Relaxed structures from a DFT study of NH3 adsorbed on Co(0001), with a full layer of H in fcc hollows

They can include metastable forms and reference structures, such as a clean host or a free molecule. Learned potentials proposed many of the starting structures, and made any amorphous part.

A slab (Co64H19N, net moment 115.3 μB), relaxed in r2SCAN+rVV10 with the first 32 atoms held:
84
Lattice="9.8533 0 0 -4.9267 8.5332 0 0 0 24" pbc="T T F"
Co 0 1.422 5
Co 2.463 1.422 5
Co 4.927 1.422 5
Co 7.39 1.422 5
Co -1.232 3.555 5
Co 1.232 3.555 5
Co 3.695 3.555 5
Co 6.158 3.555 5
Co -2.463 5.689 5
Co 0 5.689 5
Co 2.463 5.689 5
Co 4.927 5.689 5
Co -3.695 7.822 5
Co -1.232 7.822 5
Co 1.232 7.822 5
Co 3.695 7.822 5
Co 1.232 0.711 7.001
Co 3.695 0.711 7.001
Co 6.158 0.711 7.001
Co 8.622 0.711 7.001
Co 0 2.844 7.001
Co 2.463 2.844 7.001
Co 4.927 2.844 7.001
Co 7.39 2.844 7.001
Co -1.232 4.978 7.001
Co 1.232 4.978 7.001
Co 3.695 4.978 7.001
Co 6.158 4.978 7.001
Co -2.463 7.111 7.001
Co 0 7.111 7.001
Co 2.463 7.111 7.001
Co 4.927 7.111 7.001
Co 2.445 1.433 9.037
Co 7.361 1.434 9.038
Co 3.672 3.574 9.043
Co 6.133 3.575 9.043
Co -2.493 5.701 9.043
Co -0.024 5.708 9.038
Co 2.444 5.701 9.044
Co 4.902 5.703 9.044
Co -3.723 7.832 9.043
Co 3.675 7.833 9.044
Co 4.904 1.437 9.053
Co -0.023 1.464 9.077
Co -1.231 3.555 9.075
Co 1.184 3.554 9.077
Co -1.256 7.834 9.053
Co 1.208 7.836 9.053
Co 1.218 0.692 11
Co 3.673 0.724 11.037
Co 6.135 0.722 11.038
Co 8.59 0.693 11.001
Co 2.473 2.866 11
Co 4.903 2.853 11.037
Co 7.335 2.87 11.001
Co -1.281 5.013 11.002
Co 1.231 5.014 11.002
Co 3.667 4.99 11.03
Co 6.139 4.989 11.029
Co -2.482 7.128 11.037
Co -0.021 7.126 11.038
Co 2.438 7.126 11.034
Co 4.902 7.128 11.03
Co -0.026 2.859 11.353
H 1.349 2.066 11.904
H 8.461 2.065 11.909
H -0.021 4.44 11.91
H -0.017 0.044 11.956
H 2.446 0.005 11.965
H 4.904 0.013 11.966
H 7.368 0 11.962
H 3.682 2.146 11.965
H 6.133 2.148 11.962
H -2.459 4.264 11.961
H 2.417 4.259 11.956
H 4.905 4.28 11.951
H -1.257 6.415 11.962
H 1.22 6.419 11.963
H 3.675 6.412 11.955
H 6.137 6.412 11.951
N -0.021 2.856 13.663
H -0.022 1.907 14.021
H -0.842 3.331 14.024
H 0.801 3.329 14.02

A slab (Co64H19N, net moment 115.6 μB), relaxed in r2SCAN+rVV10 with the first 32 atoms held:
84
Lattice="9.8533 0 0 -4.9267 8.5332 0 0 0 24" pbc="T T F"
Co 0 1.422 5
Co 2.463 1.422 5
Co 4.927 1.422 5
Co 7.39 1.422 5
Co -1.232 3.555 5
Co 1.232 3.555 5
Co 3.695 3.555 5
Co 6.158 3.555 5
Co -2.463 5.689 5
Co 0 5.689 5
Co 2.463 5.689 5
Co 4.927 5.689 5
Co -3.695 7.822 5
Co -1.232 7.822 5
Co 1.232 7.822 5
Co 3.695 7.822 5
Co 1.232 0.711 7.001
Co 3.695 0.711 7.001
Co 6.158 0.711 7.001
Co 8.622 0.711 7.001
Co 0 2.844 7.001
Co 2.463 2.844 7.001
Co 4.927 2.844 7.001
Co 7.39 2.844 7.001
Co -1.232 4.978 7.001
Co 1.232 4.978 7.001
Co 3.695 4.978 7.001
Co 6.158 4.978 7.001
Co -2.463 7.111 7.001
Co 0 7.111 7.001
Co 2.463 7.111 7.001
Co 4.927 7.111 7.001
Co -1.254 3.569 9.047
Co 3.672 3.569 9.047
Co -3.718 7.836 9.047
Co -0.024 1.435 9.054
Co 2.441 1.435 9.054
Co 4.904 1.435 9.053
Co 7.366 1.434 9.051
Co 1.209 3.569 9.054
Co 6.136 3.573 9.057
Co -2.49 5.7 9.057
Co -0.022 5.704 9.052
Co 2.44 5.704 9.052
Co 4.908 5.7 9.056
Co -1.254 7.835 9.053
Co 1.208 7.835 9.052
Co 3.67 7.835 9.052
Co 1.21 0.722 11.037
Co 3.671 0.725 11.034
Co 6.134 0.731 11.038
Co 8.602 0.725 11.033
Co 4.904 2.843 11.029
Co 7.369 2.842 11.029
Co -0.024 2.858 11.036
Co 2.443 2.858 11.037
Co -1.24 4.997 11.029
Co 1.21 4.988 11.033
Co 3.659 4.999 11.03
Co -2.474 7.132 11.03
Co -0.029 7.122 11.038
Co 2.448 7.12 11.037
Co 4.89 7.132 11.03
Co 6.136 4.991 11.057
H -2.434 4.249 11.919
H 4.86 4.253 11.922
H -3.717 6.464 11.921
H 2.446 0.012 11.965
H 4.908 0.01 11.959
H 7.369 0.009 11.954
H 9.834 0.011 11.965
H 1.212 2.145 11.959
H 3.677 2.143 11.964
H 8.6 2.144 11.964
H 6.142 2.162 11.978
H -0.019 4.28 11.964
H 2.444 4.279 11.964
H -1.264 6.4 11.978
H 1.212 6.413 11.954
H 3.689 6.403 11.979
N 6.251 4.935 14.182
H 6.371 3.948 14.383
H -2.718 5.389 14.377
H 5.571 5.298 14.841

A slab (Co64H19N, net moment 115.3 μB), relaxed in r2SCAN+rVV10 with the first 32 atoms held:
84
Lattice="9.8533 0 0 -4.9267 8.5332 0 0 0 24" pbc="T T F"
Co 0 1.422 5
Co 2.463 1.422 5
Co 4.927 1.422 5
Co 7.39 1.422 5
Co -1.232 3.555 5
Co 1.232 3.555 5
Co 3.695 3.555 5
Co 6.158 3.555 5
Co -2.463 5.689 5
Co 0 5.689 5
Co 2.463 5.689 5
Co 4.927 5.689 5
Co -3.695 7.822 5
Co -1.232 7.822 5
Co 1.232 7.822 5
Co 3.695 7.822 5
Co 1.232 0.711 7.001
Co 3.695 0.711 7.001
Co 6.158 0.711 7.001
Co 8.622 0.711 7.001
Co 0 2.844 7.001
Co 2.463 2.844 7.001
Co 4.927 2.844 7.001
Co 7.39 2.844 7.001
Co -1.232 4.978 7.001
Co 1.232 4.978 7.001
Co 3.695 4.978 7.001
Co 6.158 4.978 7.001
Co -2.463 7.111 7.001
Co 0 7.111 7.001
Co 2.463 7.111 7.001
Co 4.927 7.111 7.001
Co -0.024 1.436 9.044
Co 2.434 1.434 9.043
Co 4.902 1.442 9.038
Co 7.371 1.434 9.044
Co -1.251 3.566 9.044
Co 1.204 3.566 9.043
Co -2.492 5.7 9.038
Co 2.445 5.699 9.037
Co -3.72 7.842 9.043
Co 3.673 7.841 9.043
Co 3.671 3.567 9.053
Co 6.135 3.569 9.053
Co -0.023 5.731 9.077
Co 4.904 5.704 9.053
Co -1.231 7.822 9.075
Co 1.184 7.821 9.077
Co 1.213 0.722 11.029
Co 3.645 0.746 11.001
Co 6.159 0.747 11.001
Co 8.595 0.723 11.03
Co -0.024 2.862 11.03
Co 2.445 2.861 11.036
Co 4.906 2.859 11.038
Co 7.365 2.859 11.033
Co -1.262 4.959 11.001
Co 1.218 4.958 10.999
Co 3.674 4.99 11.037
Co 6.135 4.989 11.038
Co -2.518 7.137 11.001
Co 2.474 7.133 10.999
Co 4.903 7.119 11.036
Co -0.025 7.125 11.354
H 4.905 0.175 11.908
H -1.394 6.331 11.908
H 1.351 6.331 11.903
H 9.832 0.012 11.951
H 1.21 2.145 11.951
H 3.67 2.148 11.962
H 8.602 2.145 11.955
H 6.147 2.152 11.962
H -0.016 4.311 11.957
H 2.446 4.271 11.964
H 4.905 4.279 11.966
H 7.368 4.267 11.962
H 3.682 6.412 11.964
H 6.133 6.414 11.962
H -2.459 8.53 11.963
H 2.417 8.526 11.957
N -0.02 7.124 13.661
H -0.019 6.175 14.019
H -0.84 7.598 14.022
H 0.803 7.598 14.019

A slab (Co64H19N, net moment 98.7 μB), relaxed in rev-vdW-DF2 with the first 32 atoms held:
84
Lattice="9.8918 0 0 -4.9459 8.5665 0 0 0 24.0936" pbc="T T F"
Co 0 1.428 5.02
Co 2.473 1.428 5.02
Co 4.946 1.428 5.02
Co 7.419 1.428 5.02
Co -1.237 3.569 5.02
Co 1.237 3.569 5.02
Co 3.709 3.569 5.02
Co 6.182 3.569 5.02
Co -2.473 5.711 5.02
Co 0 5.711 5.02
Co 2.473 5.711 5.02
Co 4.946 5.711 5.02
Co -3.709 7.853 5.02
Co -1.237 7.853 5.02
Co 1.237 7.853 5.02
Co 3.709 7.853 5.02
Co 1.237 0.714 7.028
Co 3.709 0.714 7.028
Co 6.182 0.714 7.028
Co 8.656 0.714 7.028
Co 0 2.855 7.028
Co 2.473 2.855 7.028
Co 4.946 2.855 7.028
Co 7.419 2.855 7.028
Co -1.237 4.997 7.028
Co 1.237 4.997 7.028
Co 3.709 4.997 7.028
Co 6.182 4.997 7.028
Co -2.473 7.139 7.028
Co 0 7.139 7.028
Co 2.473 7.139 7.028
Co 4.946 7.139 7.028
Co 4.945 1.429 9.045
Co 7.417 1.429 9.045
Co -1.238 3.57 9.045
Co 1.235 3.57 9.047
Co 3.709 3.57 9.045
Co 6.181 3.57 9.049
Co -2.475 5.711 9.045
Co -0.001 5.712 9.047
Co 2.472 5.712 9.047
Co 4.945 5.711 9.046
Co -1.237 7.853 9.046
Co 1.235 7.854 9.047
Co 3.708 7.853 9.047
Co 0.001 1.427 9.053
Co 2.47 1.428 9.053
Co -3.711 7.855 9.053
Co 3.711 0.714 11.025
Co 6.181 0.716 11.027
Co 8.65 0.715 11.025
Co -0.003 2.86 11.025
Co 2.473 2.86 11.025
Co 4.942 2.855 11.03
Co 7.419 2.856 11.029
Co -1.239 4.998 11.027
Co 1.235 4.998 11.029
Co 3.708 4.998 11.028
Co 6.18 5.001 11.03
Co -2.472 7.137 11.025
Co -0.002 7.14 11.029
Co 2.471 7.14 11.029
Co 4.942 7.137 11.025
Co 1.235 0.715 11.054
H 1.231 2.185 11.941
H -2.443 8.549 11.941
H 4.906 8.549 11.942
H 4.941 0.004 11.951
H 7.413 0.004 11.951
H -1.232 2.139 11.952
H 3.695 2.139 11.952
H 6.177 2.145 11.95
H -0.007 4.286 11.951
H 2.47 4.286 11.951
H 4.941 4.286 11.951
H 7.413 4.286 11.95
H -3.714 6.439 11.952
H -1.243 6.426 11.951
H 1.232 6.428 11.952
H 3.706 6.426 11.952
N 1.249 0.711 14.274
H 2.128 1.086 14.637
H -3.802 8.329 14.641
H 0.49 1.276 14.661

A slab (Co64H19N, net moment 100.5 μB), relaxed in vdW-DF2 with the first 32 atoms held:
84
Lattice="10.2031 0 0 -5.1016 8.8362 0 0 0 24.852" pbc="T T F"
Co 0 1.472 5.178
Co 2.55 1.472 5.178
Co 5.102 1.472 5.178
Co 7.652 1.472 5.178
Co -1.276 3.681 5.178
Co 1.276 3.681 5.178
Co 3.826 3.681 5.178
Co 6.377 3.681 5.178
Co -2.55 5.891 5.178
Co 0 5.891 5.178
Co 2.55 5.891 5.178
Co 5.102 5.891 5.178
Co -3.826 8.1 5.178
Co -1.276 8.1 5.178
Co 1.276 8.1 5.178
Co 3.826 8.1 5.178
Co 1.276 0.736 7.25
Co 3.826 0.736 7.25
Co 6.377 0.736 7.25
Co 8.928 0.736 7.25
Co 0 2.945 7.25
Co 2.55 2.945 7.25
Co 5.102 2.945 7.25
Co 7.652 2.945 7.25
Co -1.276 5.155 7.25
Co 1.276 5.155 7.25
Co 3.826 5.155 7.25
Co 6.377 5.155 7.25
Co -2.55 7.363 7.25
Co 0 7.363 7.25
Co 2.55 7.363 7.25
Co 5.102 7.363 7.25
Co -0.001 1.473 9.336
Co 2.547 1.473 9.336
Co 5.099 1.475 9.331
Co 7.649 1.475 9.331
Co -1.279 3.683 9.331
Co 1.273 3.683 9.331
Co 3.824 3.683 9.331
Co 6.374 3.683 9.334
Co -2.554 5.891 9.331
Co -0.003 5.892 9.333
Co 2.548 5.892 9.333
Co 5.099 5.891 9.331
Co -3.829 8.103 9.336
Co -1.278 8.101 9.331
Co 1.273 8.102 9.333
Co 3.823 8.101 9.331
Co 1.271 0.739 11.396
Co 3.826 0.739 11.376
Co 6.373 0.739 11.378
Co 8.919 0.74 11.375
Co 5.095 2.946 11.379
Co 7.65 2.946 11.379
Co -0.007 2.951 11.375
Co 2.549 2.951 11.375
Co -1.28 5.157 11.378
Co 1.271 5.157 11.378
Co 3.822 5.156 11.378
Co 6.372 5.16 11.379
Co -2.553 7.362 11.375
Co -0.004 7.366 11.378
Co 2.547 7.366 11.379
Co 5.095 7.362 11.376
H 5.094 0.005 12.271
H 7.644 0.005 12.271
H 1.267 2.244 12.256
H 3.811 2.209 12.274
H 6.369 2.215 12.27
H 8.926 2.21 12.274
H -0.009 4.423 12.271
H 2.544 4.423 12.272
H 5.094 4.423 12.271
H 7.643 4.422 12.27
H -3.834 6.64 12.274
H -1.284 6.631 12.271
H 1.268 6.631 12.27
H 3.818 6.631 12.271
H -2.533 8.826 12.256
H 5.067 8.826 12.256
N 1.27 0.738 14.793
H 0.399 1.11 15.165
H 2.026 1.304 15.17
H -3.721 8.634 15.167

A slab (Co64H19N, net moment 103.8 μB), relaxed in RPBE with the first 32 atoms held:
84
Lattice="10.0524 0 0 -5.0262 8.7056 0 0 0 24.4848" pbc="T T F"
Co 0 1.451 5.101
Co 2.513 1.451 5.101
Co 5.027 1.451 5.101
Co 7.539 1.451 5.101
Co -1.257 3.627 5.101
Co 1.257 3.627 5.101
Co 3.77 3.627 5.101
Co 6.282 3.627 5.101
Co -2.513 5.804 5.101
Co 0 5.804 5.101
Co 2.513 5.804 5.101
Co 5.026 5.804 5.101
Co -3.77 7.98 5.101
Co -1.257 7.98 5.101
Co 1.257 7.98 5.101
Co 3.77 7.98 5.101
Co 1.257 0.725 7.142
Co 3.77 0.725 7.142
Co 6.282 0.725 7.142
Co 8.796 0.725 7.142
Co 0 2.901 7.142
Co 2.513 2.901 7.142
Co 5.027 2.901 7.142
Co 7.539 2.901 7.142
Co -1.257 5.079 7.142
Co 1.257 5.079 7.142
Co 3.77 5.079 7.142
Co 6.282 5.079 7.142
Co -2.513 7.255 7.142
Co 0 7.255 7.142
Co 2.513 7.255 7.142
Co 5.027 7.255 7.142
Co -0.005 1.454 9.2
Co 2.508 1.454 9.2
Co 5.021 1.454 9.2
Co 7.534 1.454 9.2
Co -1.261 3.63 9.199
Co 1.252 3.63 9.2
Co 3.765 3.63 9.199
Co 6.278 3.63 9.2
Co -2.518 5.806 9.2
Co -0.005 5.806 9.2
Co 2.508 5.806 9.2
Co 5.021 5.806 9.2
Co -3.775 7.983 9.2
Co -1.261 7.983 9.2
Co 1.252 7.983 9.2
Co 3.765 7.983 9.2
Co 1.249 0.73 11.214
Co 3.763 0.73 11.214
Co 6.276 0.73 11.214
Co 8.789 0.73 11.214
Co -0.007 2.906 11.214
Co 2.506 2.906 11.214
Co 5.019 2.906 11.214
Co 7.533 2.906 11.214
Co -1.264 5.082 11.214
Co 1.249 5.082 11.214
Co 3.762 5.082 11.214
Co 6.276 5.082 11.214
Co -2.52 7.258 11.214
Co -0.007 7.259 11.214
Co 2.506 7.259 11.214
Co 5.019 7.259 11.214
H 2.505 0.004 12.118
H 5.017 0.005 12.119
H 7.53 0.005 12.119
H 10.042 0.005 12.119
H 1.247 2.182 12.119
H 3.76 2.181 12.119
H 6.274 2.182 12.119
H 8.787 2.182 12.119
H -0.009 4.358 12.119
H 2.504 4.358 12.119
H 5.017 4.358 12.119
H 7.53 4.358 12.119
H -1.266 6.534 12.119
H 1.247 6.534 12.119
H 3.76 6.535 12.119
H 6.274 6.535 12.12
H 2.823 0.902 15.425
H -2.922 8.15 15.561
N 2.071 0.406 15.909
H 2.356 0.356 16.89
